Relaxed structures from a DFT study of CH2CCH adsorbed on Mo(111)

They can include metastable forms and reference structures, such as a clean host or a free molecule. Learned potentials proposed many of the starting structures, and made any amorphous part.

A slab (C3H3Mo84), relaxed in rev-vdW-DF2 with the first 42 atoms held:
90
Lattice="11.7814 0 0 -5.8907 10.203 0 0 0 25" pbc="T T F"
Mo 9.257 0.486 6
Mo 1.683 1.943 6
Mo 5.891 3.401 6
Mo -1.683 4.859 6
Mo 2.525 6.316 6
Mo 6.732 7.774 6
Mo -0.841 9.231 6
Mo 6.732 0.972 6.909
Mo -0.841 2.429 6.909
Mo 3.366 3.887 6.909
Mo 7.574 5.344 6.909
Mo 0 6.802 6.909
Mo 4.208 8.26 6.909
Mo -3.366 9.717 6.909
Mo 0 0 7.818
Mo 4.208 1.458 7.818
Mo 8.415 2.915 7.818
Mo 0.842 4.373 7.818
Mo 5.049 5.83 7.818
Mo -2.525 7.288 7.818
Mo 1.683 8.745 7.818
Mo 9.257 0.486 8.727
Mo 1.683 1.943 8.727
Mo 5.891 3.401 8.727
Mo -1.683 4.859 8.727
Mo 2.525 6.316 8.727
Mo 6.732 7.774 8.727
Mo -0.841 9.231 8.727
Mo 6.732 0.972 9.636
Mo -0.841 2.429 9.636
Mo 3.366 3.887 9.636
Mo 7.574 5.344 9.636
Mo 0 6.802 9.636
Mo 4.208 8.26 9.636
Mo -3.366 9.717 9.636
Mo 0 0 10.545
Mo 4.208 1.458 10.545
Mo 8.415 2.915 10.545
Mo 0.842 4.373 10.545
Mo 5.049 5.83 10.545
Mo -2.525 7.288 10.545
Mo 1.683 8.745 10.545
Mo 9.26 0.497 11.465
Mo 1.683 1.939 11.465
Mo 5.892 3.402 11.466
Mo -1.689 4.862 11.472
Mo 2.526 6.316 11.457
Mo 6.738 7.772 11.463
Mo -0.84 9.228 11.468
Mo 6.732 0.968 12.403
Mo -0.843 2.432 12.406
Mo 3.367 3.881 12.394
Mo 7.575 5.339 12.401
Mo 0.001 6.793 12.398
Mo 4.211 8.259 12.389
Mo -3.366 9.722 12.398
Mo 11.78 0 13.287
Mo 4.206 1.453 13.295
Mo 8.416 2.924 13.3
Mo 0.834 4.362 13.262
Mo 5.043 5.829 13.284
Mo -2.527 7.276 13.302
Mo 1.684 8.749 13.281
Mo 9.239 0.482 14.275
Mo 1.68 1.981 14.282
Mo 5.884 3.378 14.272
Mo -1.641 4.879 14.309
Mo 2.537 6.298 14.269
Mo 6.749 7.787 14.268
Mo -0.863 9.231 14.29
Mo 6.724 0.964 15.032
Mo 3.369 3.89 15.024
Mo 7.484 5.339 15.044
Mo 0.067 6.843 15.016
Mo 4.214 8.258 15.005
Mo -3.365 9.734 15.025
Mo -0.831 2.352 15.063
Mo 1.701 8.746 15.745
Mo 4.202 1.454 15.75
Mo 8.436 2.942 15.78
Mo 0.828 4.43 15.808
Mo 5.012 5.833 15.755
Mo -2.496 7.294 15.758
Mo 5.88 10.17 15.753
C -2.548 4.982 16.374
C -1.493 3.962 16.561
H -2.565 5.677 17.275
C -0.472 4.126 17.576
H -0.108 3.219 18.075
H -0.546 5.002 18.241

A slab (C3H3Mo84), relaxed in rev-vdW-DF2 with the first 42 atoms held:
90
Lattice="11.7814 0 0 -5.8907 10.203 0 0 0 25" pbc="T T F"
Mo 9.257 0.486 6
Mo 1.683 1.943 6
Mo 5.891 3.401 6
Mo -1.683 4.859 6
Mo 2.525 6.316 6
Mo 6.732 7.774 6
Mo -0.841 9.231 6
Mo 6.732 0.972 6.909
Mo -0.841 2.429 6.909
Mo 3.366 3.887 6.909
Mo 7.574 5.344 6.909
Mo 0 6.802 6.909
Mo 4.208 8.26 6.909
Mo -3.366 9.717 6.909
Mo 0 0 7.818
Mo 4.208 1.458 7.818
Mo 8.415 2.915 7.818
Mo 0.842 4.373 7.818
Mo 5.049 5.83 7.818
Mo -2.525 7.288 7.818
Mo 1.683 8.745 7.818
Mo 9.257 0.486 8.727
Mo 1.683 1.943 8.727
Mo 5.891 3.401 8.727
Mo -1.683 4.859 8.727
Mo 2.525 6.316 8.727
Mo 6.732 7.774 8.727
Mo -0.841 9.231 8.727
Mo 6.732 0.972 9.636
Mo -0.841 2.429 9.636
Mo 3.366 3.887 9.636
Mo 7.574 5.344 9.636
Mo 0 6.802 9.636
Mo 4.208 8.26 9.636
Mo -3.366 9.717 9.636
Mo 0 0 10.545
Mo 4.208 1.458 10.545
Mo 8.415 2.915 10.545
Mo 0.842 4.373 10.545
Mo 5.049 5.83 10.545
Mo -2.525 7.288 10.545
Mo 1.683 8.745 10.545
Mo 9.257 0.479 11.47
Mo 1.686 1.95 11.466
Mo 5.894 3.399 11.462
Mo -1.684 4.861 11.466
Mo 2.521 6.315 11.472
Mo 6.731 7.774 11.458
Mo -0.837 9.226 11.464
Mo 6.731 0.963 12.4
Mo -0.844 2.421 12.393
Mo 3.371 3.889 12.398
Mo 7.578 5.337 12.399
Mo 0 6.796 12.402
Mo 4.202 8.253 12.406
Mo -3.369 9.712 12.391
Mo 4.207 1.452 13.283
Mo 8.412 2.913 13.293
Mo 0.84 4.383 13.299
Mo 5.046 5.834 13.265
Mo -2.538 7.284 13.289
Mo 1.683 8.732 13.299
Mo 5.887 10.202 13.284
Mo 9.239 0.5 14.283
Mo 1.663 1.94 14.28
Mo 5.911 3.415 14.281
Mo -1.67 4.837 14.275
Mo 2.558 6.276 14.313
Mo 6.715 7.737 14.269
Mo -0.852 9.244 14.268
Mo 6.722 0.972 15.029
Mo -0.841 2.421 15.029
Mo 3.408 3.816 15.017
Mo 7.579 5.325 15.031
Mo -0.084 6.833 15.044
Mo -3.379 9.707 15.006
Mo 4.245 8.32 15.055
Mo 4.196 1.44 15.747
Mo 0.009 0.022 15.755
Mo 8.417 2.906 15.751
Mo 0.871 4.345 15.76
Mo 5.012 5.78 15.811
Mo -2.561 7.306 15.755
Mo 1.69 8.707 15.775
C 1.671 6.516 16.378
C 3.031 7.073 16.556
H 1.397 5.886 17.284
C 3.919 6.551 17.575
H 4.589 7.263 18.073
H 3.527 5.766 18.243

A slab (C3H3Mo84), relaxed in rev-vdW-DF2 with the first 42 atoms held:
90
Lattice="11.7814 0 0 -5.8907 10.203 0 0 0 25" pbc="T T F"
Mo 9.257 0.486 6
Mo 1.683 1.943 6
Mo 5.891 3.401 6
Mo -1.683 4.859 6
Mo 2.525 6.316 6
Mo 6.732 7.774 6
Mo -0.841 9.231 6
Mo 6.732 0.972 6.909
Mo -0.841 2.429 6.909
Mo 3.366 3.887 6.909
Mo 7.574 5.344 6.909
Mo 0 6.802 6.909
Mo 4.208 8.26 6.909
Mo -3.366 9.717 6.909
Mo 0 0 7.818
Mo 4.208 1.458 7.818
Mo 8.415 2.915 7.818
Mo 0.842 4.373 7.818
Mo 5.049 5.83 7.818
Mo -2.525 7.288 7.818
Mo 1.683 8.745 7.818
Mo 9.257 0.486 8.727
Mo 1.683 1.943 8.727
Mo 5.891 3.401 8.727
Mo -1.683 4.859 8.727
Mo 2.525 6.316 8.727
Mo 6.732 7.774 8.727
Mo -0.841 9.231 8.727
Mo 6.732 0.972 9.636
Mo -0.841 2.429 9.636
Mo 3.366 3.887 9.636
Mo 7.574 5.344 9.636
Mo 0 6.802 9.636
Mo 4.208 8.26 9.636
Mo -3.366 9.717 9.636
Mo 0 0 10.545
Mo 4.208 1.458 10.545
Mo 8.415 2.915 10.545
Mo 0.842 4.373 10.545
Mo 5.049 5.83 10.545
Mo -2.525 7.288 10.545
Mo 1.683 8.745 10.545
Mo 9.255 0.488 11.465
Mo 1.685 1.944 11.456
Mo 5.884 3.4 11.464
Mo -1.681 4.865 11.466
Mo 2.524 6.314 11.463
Mo 6.736 7.777 11.468
Mo -0.843 9.231 11.469
Mo -3.353 9.716 12.347
Mo 6.73 0.972 12.399
Mo -0.841 2.427 12.385
Mo 3.364 3.884 12.391
Mo 7.57 5.345 12.39
Mo -0.004 6.8 12.408
Mo 4.202 8.261 12.393
Mo 4.198 1.449 13.298
Mo 8.407 2.922 13.284
Mo 0.847 4.371 13.312
Mo 5.031 5.826 13.296
Mo -2.528 7.308 13.314
Mo 1.674 8.737 13.299
Mo -5.875 10.201 13.295
Mo 1.663 1.918 14.215
Mo 9.25 0.483 14.267
Mo 5.865 3.383 14.279
Mo -1.693 4.888 14.267
Mo 2.501 6.324 14.272
Mo 6.713 7.791 14.25
Mo -0.846 9.25 14.291
Mo 6.756 0.968 15.028
Mo -0.902 2.449 15.005
Mo 7.561 5.359 15.007
Mo 4.193 8.27 15.032
Mo 3.362 3.945 15.088
Mo -0.015 6.789 15.052
Mo -3.355 9.684 15.107
Mo 8.393 2.94 15.746
Mo 11.681 0.045 15.786
Mo 4.219 1.572 15.788
Mo 0.866 4.266 15.784
Mo 5.069 5.851 15.758
Mo -2.521 7.241 15.78
Mo 1.676 8.751 15.751
C 1.987 1.336 16.361
C 2.456 2.673 16.731
C 1.88 0.101 17.153
H -5.036 9.945 17.539
H 2.513 2.88 17.819
H 2.502 0.038 18.059
